Relaxed surfaces of Mo6Ta10GeSe31 (R3m)

Miller indices refer to the conventional cell with roughly a = 13.7 Å, c = 19.1 Å. A slab's termination, or an adsorbate's site, needn't be the most stable one. Unless it was free, the lattice is the bulk crystal's, which may come from another functional.

A (01-15) slab (2 Ge, 12 Mo, 62 Se and 20 Ta atoms, net moment 0.5 μB), relaxed in r2SCAN with the first 47 atoms held:
96
Lattice="13.673 0 0 -6.8365 20.7728 0 0 0 24.515" pbc="T T F"
Se 3.381 10.008 10.68
Se 10.292 10.008 10.68
Se -3.405 18.456 11.105
Se 3.405 18.456 11.105
Ta 5.128 2.832 11.212
Ta 8.545 2.832 11.212
Mo 1.637 2.917 11.204
Mo 12.036 2.917 11.204
Se 6.837 18.502 11.18
Se 0 18.543 11.366
Se 5.124 7.168 11.531
Se 8.549 7.168 11.531
Se -1.68 7.2 11.603
Se 1.68 7.2 11.603
Mo 6.837 0.258 12.042
Se -1.686 15.625 12.006
Se 1.686 15.625 12.006
Mo 0 0.123 12.115
Ta 3.427 0.05 12.117
Ta 10.246 0.05 12.117
Se -5.112 15.653 12.07
Se 5.112 15.653 12.07
Se 3.397 4.328 12.431
Se 10.276 4.328 12.431
Se 6.837 4.371 12.446
Se 0 4.368 12.475
Se -3.384 12.824 13.023
Se 0 12.81 12.976
Se 3.384 12.824 13.023
Se 6.837 12.839 12.967
Ta -5.055 18.097 13.01
Ta 5.055 18.097 13.01
Mo -1.848 17.934 13.052
Mo 1.848 17.934 13.052
Se 1.703 1.54 13.346
Se 11.97 1.54 13.346
Se 5.125 1.532 13.405
Se 8.548 1.532 13.405
Se -1.682 10.036 13.929
Se 1.682 10.036 13.929
Se 5.109 9.986 13.86
Se 8.564 9.986 13.86
Ta 0 15.205 13.938
Ta 6.837 15.239 13.913
Ta -3.304 15.269 13.923
Ta 3.304 15.269 13.923
Ge 0 19.387 13.883
Se 3.35 8.951 7.338
Se 10.323 8.951 7.338
Se 6.837 9.266 7.578
Se 0 9.688 8.138
Se 5.123 6.108 8.395
Se 8.55 6.108 8.395
Se -1.665 6.251 8.367
Se 1.665 6.251 8.367
Ta 4.854 8.525 9.193
Ta 8.819 8.525 9.193
Se 0 3.345 9.31
Se 6.837 3.34 9.306
Se 3.376 3.333 9.352
Se 10.297 3.333 9.352
Mo -1.895 8.557 9.488
Mo 1.895 8.557 9.488
Se 6.837 10.243 9.73
Se 5.11 0.49 10.189
Se 8.563 0.49 10.189
Se 1.687 0.543 10.261
Se 11.986 0.543 10.261
Ta 0 5.716 10.287
Ta 6.837 5.722 10.294
Ta 3.305 5.773 10.252
Ta 10.368 5.773 10.252
Ge 0 9.687 10.646
Se -3.387 19.502 14.339
Se 3.387 19.502 14.339
Se 6.837 19.505 14.274
Mo -1.763 12.392 14.946
Mo 1.763 12.392 14.946
Ta 5.09 12.408 14.927
Ta 8.583 12.408 14.927
Se -5.122 16.687 15.183
Se 5.122 16.687 15.183
Se -1.675 16.702 15.256
Se 1.675 16.702 15.256
Mo 6.837 10.126 15.712
Ta 3.401 10.191 15.737
Ta 10.272 10.191 15.737
Mo 0 10.232 15.802
Se -3.403 13.944 16.142
Se 0 13.882 16.122
Se 3.403 13.944 16.142
Se 6.837 13.926 16.146
Se 5.13 11.092 17.322
Se 8.543 11.092 17.322
Se -1.744 11.213 17.342
Se 1.744 11.213 17.342

A (01-15) slab (2 Ge, 12 Mo, 62 Se and 20 Ta atoms, net moment 0.6 μB), relaxed in r2SCAN with the first 64 atoms held:
96
Lattice="13.673 0 0 -6.8365 20.7728 0 0 0 24.515" pbc="T T F"
Se 3.35 8.951 6.088
Se 10.323 8.951 6.088
Se 6.837 9.266 6.328
Se 0 9.688 6.888
Se 5.123 6.108 7.145
Se 8.55 6.108 7.145
Se -1.665 6.251 7.117
Se 1.665 6.251 7.117
Ta 4.854 8.525 7.943
Ta 8.819 8.525 7.943
Se 0 3.345 8.06
Se 3.376 3.333 8.102
Se 6.837 3.34 8.056
Se 10.297 3.333 8.102
Mo -1.895 8.557 8.238
Mo 1.895 8.557 8.238
Se 6.837 10.243 8.48
Se 5.11 0.49 8.939
Se 8.563 0.49 8.939
Se 1.687 0.543 9.011
Se 11.986 0.543 9.011
Ta 0 5.716 9.037
Ta 6.837 5.722 9.044
Ta 3.305 5.773 9.002
Ta 10.368 5.773 9.002
Ge 0 9.687 9.396
Se 3.381 10.008 9.43
Se 10.292 10.008 9.43
Se -3.405 18.456 9.855
Se 3.405 18.456 9.855
Se 6.837 18.502 9.93
Ta 5.128 2.832 9.962
Ta 8.545 2.832 9.962
Mo 1.637 2.917 9.954
Mo 12.036 2.917 9.954
Se 0 18.543 10.116
Se 5.124 7.168 10.281
Se 8.549 7.168 10.281
Se -1.68 7.2 10.353
Se 1.68 7.2 10.353
Mo 6.837 0.258 10.792
Se -1.686 15.625 10.756
Se 1.686 15.625 10.756
Se -5.112 15.653 10.82
Se 5.112 15.653 10.82
Mo 0 0.123 10.865
Ta 3.427 0.05 10.867
Ta 10.246 0.05 10.867
Se 3.397 4.328 11.181
Se 10.276 4.328 11.181
Se 0 4.368 11.225
Se 6.837 4.371 11.196
Se 0 12.81 11.726
Se 6.837 12.839 11.717
Se -3.384 12.824 11.773
Se 3.384 12.824 11.773
Mo -1.848 17.934 11.802
Mo 1.848 17.934 11.802
Ta -5.055 18.097 11.76
Ta 5.055 18.097 11.76
Se 1.703 1.54 12.096
Se 11.97 1.54 12.096
Se 5.125 1.532 12.155
Se 8.548 1.532 12.155
Se -1.684 9.917 12.541
Se 1.684 9.917 12.541
Se 5.1 9.856 12.612
Se 8.573 9.856 12.612
Ge 0 19.356 12.61
Ta 0 15.201 12.674
Ta 6.837 15.171 12.712
Ta -3.351 15.255 12.68
Ta 3.351 15.255 12.68
Se 6.837 19.502 13.025
Se -3.385 19.498 13.094
Se 3.385 19.498 13.094
Mo -1.76 12.3 13.658
Mo 1.76 12.3 13.658
Ta 5.088 12.33 13.658
Ta 8.585 12.33 13.658
Se -5.138 16.671 13.945
Se 5.138 16.671 13.945
Se -1.687 16.672 13.997
Se 1.687 16.672 13.997
Mo 6.837 10.039 14.449
Mo 0 10.141 14.419
Ta 3.339 10.111 14.414
Ta 10.334 10.111 14.414
Se 0 13.814 14.834
Se 6.837 13.835 14.915
Se -3.397 13.87 14.872
Se 3.397 13.87 14.872
Se 5.09 10.996 16.021
Se 8.583 10.996 16.021
Se -1.698 11.096 16.039
Se 1.698 11.096 16.039

A (01-15) slab with H added as an adsorbate (2 Ge, 1 H, 12 Mo, 62 Se and 20 Ta atoms, net moment 0.5 μB), relaxed in r2SCAN with the first 64 atoms held:
97
Lattice="13.673 0 0 -6.8365 20.7728 0 0 0 24.515" pbc="T T F"
Se 3.35 8.951 6.088
Se 10.323 8.951 6.088
Se 6.837 9.266 6.328
Se 0 9.688 6.888
Se 5.123 6.108 7.145
Se 8.55 6.108 7.145
Se -1.665 6.251 7.117
Se 1.665 6.251 7.117
Ta 4.854 8.525 7.943
Ta 8.819 8.525 7.943
Se 0 3.345 8.06
Se 3.376 3.333 8.102
Se 6.837 3.34 8.056
Se 10.297 3.333 8.102
Mo -1.895 8.557 8.238
Mo 1.895 8.557 8.238
Se 6.837 10.243 8.48
Se 5.11 0.49 8.939
Se 8.563 0.49 8.939
Se 1.687 0.543 9.011
Se 11.986 0.543 9.011
Ta 0 5.716 9.037
Ta 6.837 5.722 9.044
Ta 3.305 5.773 9.002
Ta 10.368 5.773 9.002
Ge 0 9.687 9.396
Se 3.381 10.008 9.43
Se 10.292 10.008 9.43
Se -3.405 18.456 9.855
Se 3.405 18.456 9.855
Se 6.837 18.502 9.93
Ta 5.128 2.832 9.962
Ta 8.545 2.832 9.962
Mo 1.637 2.917 9.954
Mo 12.036 2.917 9.954
Se 0 18.543 10.116
Se 5.124 7.168 10.281
Se 8.549 7.168 10.281
Se -1.68 7.2 10.353
Se 1.68 7.2 10.353
Mo 6.837 0.258 10.792
Se -1.686 15.625 10.756
Se 1.686 15.625 10.756
Se -5.112 15.653 10.82
Se 5.112 15.653 10.82
Mo 0 0.123 10.865
Ta 3.427 0.05 10.867
Ta 10.246 0.05 10.867
Se 3.397 4.328 11.181
Se 10.276 4.328 11.181
Se 0 4.368 11.225
Se 6.837 4.371 11.196
Se 0 12.81 11.726
Se 6.837 12.839 11.717
Se -3.384 12.824 11.773
Se 3.384 12.824 11.773
Mo -1.848 17.934 11.802
Mo 1.848 17.934 11.802
Ta -5.055 18.097 11.76
Ta 5.055 18.097 11.76
Se 1.703 1.54 12.096
Se 11.97 1.54 12.096
Se 5.125 1.532 12.155
Se 8.548 1.532 12.155
Ge -0.001 19.363 12.602
Ta 6.816 15.225 12.727
Ta -3.348 15.27 12.691
Ta 0 15.254 12.678
Ta 3.372 15.255 12.709
Se 6.835 19.507 13.022
Se -3.392 19.508 13.085
Se 3.393 19.509 13.084
Ta 5.119 12.612 13.506
Ta 8.58 12.673 13.641
Mo -1.632 12.773 13.674
Mo 1.604 12.774 13.711
Se -1.645 10.222 13.871
Se 8.619 10.15 13.98
Se 1.659 10.228 13.973
Se -5.134 16.685 13.967
Se -1.686 16.719 14.005
Se 1.691 16.715 14.005
Se 5.126 16.7 13.981
Se 5.143 10.262 14.394
Se 3.438 13.945 15.112
Se 6.805 13.884 15.118
Se -3.396 13.966 15.128
Se -0.022 13.965 15.202
Mo -0.056 11.422 15.399
Ta -3.265 11.351 15.461
Mo 7.122 11.428 15.601
Ta 3.122 11.462 15.626
Se 8.633 11.038 17.388
Se -1.664 11.206 17.355
Se 5.166 11.836 17.426
Se 1.579 11.356 17.464
H 5.189 10.47 17.969

A (01-15) slab (2 Ge, 12 Mo, 62 Se and 20 Ta atoms, net moment 0.3 μB), relaxed in r2SCAN with the first 64 atoms held:
96
Lattice="13.673 0 0 -6.8365 20.7728 0 0 0 24.515" pbc="T T F"
Se 3.35 8.951 6.088
Se 10.323 8.951 6.088
Se 6.837 9.266 6.328
Se 0 9.688 6.888
Se 5.123 6.108 7.145
Se 8.55 6.108 7.145
Se -1.665 6.251 7.117
Se 1.665 6.251 7.117
Ta 4.854 8.525 7.943
Ta 8.819 8.525 7.943
Se 0 3.345 8.06
Se 3.376 3.333 8.102
Se 6.837 3.34 8.056
Se 10.297 3.333 8.102
Mo -1.895 8.557 8.238
Mo 1.895 8.557 8.238
Se 6.837 10.243 8.48
Se 5.11 0.49 8.939
Se 8.563 0.49 8.939
Se 1.687 0.543 9.011
Se 11.986 0.543 9.011
Ta 0 5.716 9.037
Ta 6.837 5.722 9.044
Ta 3.305 5.773 9.002
Ta 10.368 5.773 9.002
Ge 0 9.687 9.396
Se 3.381 10.008 9.43
Se 10.292 10.008 9.43
Se -3.405 18.456 9.855
Se 3.405 18.456 9.855
Se 6.837 18.502 9.93
Ta 5.128 2.832 9.962
Ta 8.545 2.832 9.962
Mo 1.637 2.917 9.954
Mo 12.036 2.917 9.954
Se 0 18.543 10.116
Se 5.124 7.168 10.281
Se 8.549 7.168 10.281
Se -1.68 7.2 10.353
Se 1.68 7.2 10.353
Mo 6.837 0.258 10.792
Se -1.686 15.625 10.756
Se 1.686 15.625 10.756
Se -5.112 15.653 10.82
Se 5.112 15.653 10.82
Mo 0 0.123 10.865
Ta 3.427 0.05 10.867
Ta 10.246 0.05 10.867
Se 3.397 4.328 11.181
Se 10.276 4.328 11.181
Se 0 4.368 11.225
Se 6.837 4.371 11.196
Se 0 12.81 11.726
Se 6.837 12.839 11.717
Se -3.384 12.824 11.773
Se 3.384 12.824 11.773
Mo -1.848 17.934 11.802
Mo 1.848 17.934 11.802
Ta -5.055 18.097 11.76
Ta 5.055 18.097 11.76
Se 1.703 1.54 12.096
Se 11.97 1.54 12.096
Se 5.125 1.532 12.155
Se 8.548 1.532 12.155
Ge 0.001 19.364 12.602
Ta 6.828 15.223 12.734
Ta -3.356 15.26 12.703
Ta 0 15.254 12.678
Ta 3.367 15.252 12.71
Se 6.836 19.505 13.022
Se -3.392 19.507 13.085
Se 3.393 19.508 13.084
Ta 5.1 12.603 13.535
Ta 8.577 12.585 13.552
Mo -1.619 12.776 13.695
Mo 1.615 12.783 13.708
Se -1.656 10.221 14.006
Se 1.664 10.235 14.029
Se -5.133 16.693 13.972
Se -1.688 16.721 14.004
Se 1.69 16.719 14.002
Se 5.13 16.7 13.976
Se 8.545 10.192 14.253
Se 5.125 10.227 14.352
Se 6.833 13.898 15.091
Se -3.432 13.954 15.098
Se 3.439 13.966 15.103
Se -0.009 14.003 15.189
Mo -0.013 11.479 15.443
Ta -3.223 11.422 15.582
Ta 3.2 11.466 15.631
Mo 6.872 11.521 15.781
Se 8.592 11.102 17.424
Se -1.651 11.446 17.453
Se 1.613 11.45 17.475
Se 5.113 11.381 17.46
